Relaxed structures: Pnma GdAlO3(100) on Fm-3m GeTe(110)

2 cells of GdAlO3(100) on 3 of GeTe(110), with [010] along [1-1-2]; the film is strained by −1.3% and −1.7% in the plane and +1.7% along its normal. The learned potential PET-MAD placed the film on the substrate, for up to three pairs of terminations. DFT then relaxed up to 6 Å on each side of the interface, with the rest of the substrate held and the rest of the film rigid, and the same atoms of each slab alone.

The interface (28 Al, 28 Gd, 33 Ge, 84 O and 33 Te atoms), relaxed in r2SCAN+rVV10:
206
Lattice="4.2036 5.9447 0 -8.4071 5.9447 0 0 0 56" pbc="T T F"
Te 0.003 2.885 7.266
Te -4.201 8.83 7.266
Te 0.002 8.83 7.266
Ge 0.003 0.172 7.559
Ge -4.2 6.117 7.559
Ge 0.003 6.117 7.559
Ge -2.098 3.04 9.153
Ge 2.106 3.04 9.153
Ge -2.098 8.985 9.153
Te -6.303 5.878 9.396
Te -2.099 5.878 9.396
Te 2.104 5.878 9.396
Te 0 2.919 11.596
Te -4.204 8.864 11.596
Te 0 8.864 11.596
Ge 0.002 0.193 11.679
Ge -4.202 6.138 11.679
Ge 0.002 6.138 11.679
Ge -2.102 2.972 13.632
Ge 2.102 2.972 13.632
Te -6.305 5.945 13.632
Te -2.102 5.945 13.632
Te 2.102 5.945 13.632
Ge -2.102 8.917 13.632
Ge 0 0 15.734
Te -4.204 2.972 15.734
Te 0 2.972 15.734
Ge -4.204 5.945 15.734
Ge 0 5.945 15.734
Te -4.204 8.917 15.734
Ge -2.102 2.972 17.836
Ge 2.102 2.972 17.836
Te -6.305 5.945 17.836
Te -2.102 5.945 17.836
Te 2.102 5.945 17.836
Ge -2.102 8.917 17.836
Ge 0 0 19.938
Te -4.204 2.972 19.938
Te 0 2.972 19.938
Ge -4.204 5.945 19.938
Ge 0 5.945 19.938
Te -4.204 8.917 19.938
Ge -2.102 2.972 22.039
Ge 2.102 2.972 22.039
Te -6.305 5.945 22.039
Te -2.102 5.945 22.039
Te 2.102 5.945 22.039
Ge -2.102 8.917 22.039
Te -0.048 2.989 24.046
Ge 0.005 0.239 24.097
Te -4.18 2.971 24.125
Te -4.112 8.89 24.086
Ge -3.925 6.09 24.221
Ge 0.02 6.163 24.425
Te -6.312 5.966 26.013
Ge 2.127 3.288 26.261
Te -2.062 6.013 26.347
Te 2.105 6.081 26.346
Ge -2.25 9.07 26.293
Ge -2.02 3.175 26.444
Te 0.239 2.979 28.225
Te -4.349 9.25 28.173
Ge -7.397 6.411 28.362
Te -4.09 3.124 28.518
Ge 0.484 6.372 28.777
Ge -4.629 6.641 28.781
O 1.291 6.632 30.614
O -4.779 6.937 30.728
O -2.917 9.684 30.838
O -0.735 4.033 30.868
Gd -2.578 2.932 31.226
Gd -6.775 5.847 31.277
O 1.925 4.184 31.561
O -2.255 7.149 31.599
O -0.71 1.565 31.675
Al 0.481 3.063 31.794
O -4.878 4.594 31.77
Al 2.53 5.893 31.785
Al -1.658 8.886 31.817
Al -3.664 6.02 31.871
Gd -4.662 8.889 31.936
Gd -0.485 5.875 32
O -6.801 7.768 32.742
O -2.583 4.807 32.816
O -0.13 8.25 32.758
O -4.364 11.212 32.758
O 1.62 6.291 33.306
O -0.128 3.745 33.387
O -4.351 6.772 33.352
O -2.54 9.249 33.391
Gd -0.41 1.388 34.072
Gd -4.632 4.369 34.115
O -0.802 6.126 34.323
O -5.021 9.111 34.295
Al -1.54 4.405 34.419
Al -5.754 7.402 34.392
Al 0.566 7.396 34.399
Al -3.642 10.357 34.408
O -2.27 2.697 34.509
O -6.491 5.692 34.488
Gd 1.568 4.453 34.729
Gd -2.631 7.417 34.735
O 1.263 2.073 35.525
O -2.936 5.035 35.543
O 3.714 5.529 35.525
O -0.489 8.496 35.532
O -0.491 4.042 36.004
O 1.268 6.516 35.98
O -4.694 7.013 35.988
O -2.941 9.499 35.996
Gd -2.648 2.97 36.826
Gd -6.851 5.942 36.826
O 1.969 4.174 37.004
O -2.234 7.146 37.004
Al 0.559 2.931 37.107
Al -3.645 5.904 37.107
Al 2.66 5.904 37.108
Al -1.543 8.876 37.108
O -0.853 1.689 37.21
O -5.056 4.662 37.21
Gd -0.438 5.868 37.385
Gd -4.642 8.841 37.385
O -2.584 4.785 38.226
O -6.788 7.757 38.226
O -0.115 8.252 38.228
O -4.318 11.224 38.228
O -0.115 3.794 38.668
O 1.62 6.27 38.67
O -4.319 6.766 38.668
O -2.584 9.242 38.67
Gd -0.438 1.408 39.513
Gd -4.641 4.381 39.513
O -0.852 6.148 39.686
O -5.056 9.12 39.686
Al -1.543 4.417 39.789
Al -5.746 7.39 39.789
Al 0.559 7.39 39.789
Al -3.644 10.362 39.789
O -2.233 2.687 39.894
O -6.437 5.66 39.894
Gd 1.556 4.455 40.071
Gd -2.648 7.428 40.071
O 1.234 2.069 40.913
O -2.97 5.042 40.913
O 3.702 5.538 40.911
O -0.501 8.51 40.911
O -0.502 4.052 41.355
O 1.234 6.527 41.351
O -4.706 7.025 41.355
O -2.969 9.5 41.351
Gd -2.648 2.97 42.194
Gd -6.851 5.942 42.194
O 1.969 4.174 42.372
O -2.234 7.146 42.372
Al 0.559 2.931 42.475
Al -3.645 5.904 42.475
Al 2.66 5.904 42.476
Al -1.543 8.876 42.476
O -0.853 1.689 42.578
O -5.056 4.662 42.578
Gd -0.438 5.868 42.753
Gd -4.642 8.841 42.753
O -2.587 4.765 43.559
O -6.79 7.738 43.559
O -0.113 8.256 43.56
O -4.317 11.229 43.56
O -0.127 3.805 44.035
O 1.605 6.256 44.038
O -4.331 6.777 44.035
O -2.598 9.228 44.038
Gd -0.451 1.414 44.821
Gd -4.654 4.386 44.821
O -0.834 6.143 45.068
O -5.037 9.116 45.068
Al -1.546 4.402 45.159
Al -5.75 7.374 45.159
Al 0.572 7.397 45.159
Al -3.632 10.369 45.159
O -2.241 2.681 45.273
O -6.445 5.654 45.273
Gd 1.518 4.481 45.463
Gd -2.686 7.454 45.463
O 1.23 2.089 46.17
O -2.974 5.061 46.17
O 3.676 5.55 46.169
O -0.528 8.522 46.169
O -0.491 4.032 46.761
O 1.272 6.524 46.76
O -4.695 7.005 46.761
O -2.932 9.496 46.76
Gd -2.612 2.946 47.635
Gd -6.816 5.918 47.635
Al 0.614 2.782 47.736
Al -3.59 5.755 47.736
Al 2.819 5.9 47.736
Al -1.384 8.872 47.736
O 1.78 4.296 47.832
O -2.424 7.268 47.832
O -0.838 1.689 48.031
O -5.041 4.661 48.031
Gd -0.586 5.971 48.1
Gd -4.79 8.944 48.1
O -2.363 4.845 48.739
O -6.566 7.817 48.739
O -0.116 8.02 48.738
O -4.32 10.992 48.738

The strained slab of Pnma GdAlO3(100) alone (28 Al, 28 Gd and 84 O atoms), relaxed in r2SCAN+rVV10:
140
Lattice="4.2036 5.9447 0 -8.4071 5.9447 0 0 0 32" pbc="T T F"
O -0.736 3.964 7.005
O 1.233 6.748 7.004
O -4.94 6.936 7.005
O -2.971 9.72 7.004
Gd -2.54 2.869 7.654
O 1.914 4.178 7.735
Gd -6.745 5.842 7.653
O -2.29 7.151 7.735
O -0.641 1.526 7.887
O -4.845 4.499 7.888
Al 0.477 3.069 8.016
Al 2.481 5.903 8.016
Al -3.727 6.041 8.016
Al -1.722 8.876 8.016
Gd -0.491 5.879 8.124
Gd -4.694 8.851 8.125
O -2.618 4.832 9.023
O -6.821 7.804 9.023
O -0.213 8.232 9.023
O -4.416 11.205 9.023
O -0.168 3.754 9.572
O 1.62 6.283 9.57
O -4.372 6.727 9.572
O -2.584 9.256 9.571
Gd -0.425 1.374 10.314
Gd -4.629 4.347 10.315
O -0.826 6.116 10.529
O -5.03 9.088 10.529
Al -1.559 4.421 10.619
Al -5.763 7.393 10.619
Al 0.528 7.372 10.619
Al -3.676 10.344 10.619
O -2.304 2.704 10.664
O -6.508 5.676 10.664
Gd 1.554 4.434 10.935
Gd -2.65 7.407 10.935
O 1.248 2.051 11.754
O -2.956 5.023 11.754
O 3.701 5.517 11.753
O -0.503 8.489 11.753
O -0.51 4.024 12.202
O 1.25 6.515 12.199
O -4.714 6.996 12.202
O -2.954 9.487 12.199
Gd -2.667 2.958 13.036
Gd -6.87 5.93 13.036
O 1.95 4.162 13.213
O -2.253 7.135 13.213
Al 0.539 2.92 13.317
Al -3.664 5.892 13.317
Al 2.641 5.892 13.318
Al -1.562 8.864 13.318
O -0.872 1.678 13.42
O -5.076 4.65 13.42
Gd -0.458 5.857 13.595
Gd -4.661 8.829 13.595
O -2.603 4.773 14.436
O -6.807 7.746 14.436
O -0.134 8.241 14.438
O -4.337 11.213 14.438
O -0.135 3.783 14.878
O 1.601 6.258 14.88
O -4.338 6.755 14.878
O -2.603 9.23 14.88
Gd -0.457 1.397 15.722
Gd -4.661 4.369 15.722
O -0.872 6.136 15.896
O -5.075 9.109 15.896
Al -1.562 4.406 15.999
Al -5.765 7.378 15.999
Al 0.54 7.378 15.999
Al -3.663 10.351 15.999
O -2.253 2.676 16.104
O -6.456 5.648 16.104
Gd 1.536 4.444 16.281
Gd -2.667 7.416 16.281
O 1.214 2.057 17.123
O -2.989 5.03 17.123
O 3.683 5.526 17.121
O -0.52 8.498 17.121
O -0.521 4.041 17.565
O 1.215 6.516 17.561
O -4.725 7.013 17.565
O -2.988 9.488 17.561
Gd -2.667 2.958 18.404
Gd -6.87 5.93 18.404
O 1.95 4.162 18.581
O -2.253 7.135 18.581
Al 0.539 2.92 18.685
Al -3.664 5.892 18.685
Al 2.641 5.892 18.686
Al -1.562 8.864 18.686
O -0.872 1.678 18.788
O -5.076 4.65 18.788
Gd -0.458 5.857 18.963
Gd -4.661 8.829 18.963
O -2.606 4.754 19.769
O -6.809 7.726 19.769
O -0.133 8.245 19.77
O -4.336 11.217 19.77
O -0.147 3.793 20.245
O 1.586 6.244 20.247
O -4.35 6.765 20.245
O -2.618 9.217 20.247
Gd -0.47 1.402 21.031
Gd -4.674 4.375 21.031
O -0.853 6.132 21.278
O -5.056 9.104 21.278
Al -1.565 4.39 21.369
Al -5.769 7.362 21.369
Al 0.553 7.385 21.369
Al -3.651 10.358 21.369
O -2.26 2.67 21.483
O -6.464 5.642 21.483
Gd 1.498 4.47 21.673
Gd -2.705 7.442 21.673
O 1.211 2.077 22.38
O -2.993 5.05 22.38
O 3.657 5.538 22.38
O -0.547 8.51 22.38
O -0.511 4.021 22.971
O 1.253 6.512 22.97
O -4.714 6.993 22.971
O -2.951 9.484 22.97
Gd -2.631 2.934 23.845
Gd -6.835 5.907 23.845
Al 0.595 2.771 23.946
Al -3.609 5.743 23.946
Al 2.8 5.888 23.946
Al -1.404 8.86 23.946
O 1.761 4.284 24.042
O -2.443 7.257 24.042
O -0.857 1.677 24.241
O -5.061 4.65 24.241
Gd -0.605 5.96 24.31
Gd -4.809 8.932 24.31
O -2.382 4.833 24.949
O -6.585 7.806 24.949
O -0.136 8.008 24.948
O -4.339 10.98 24.948
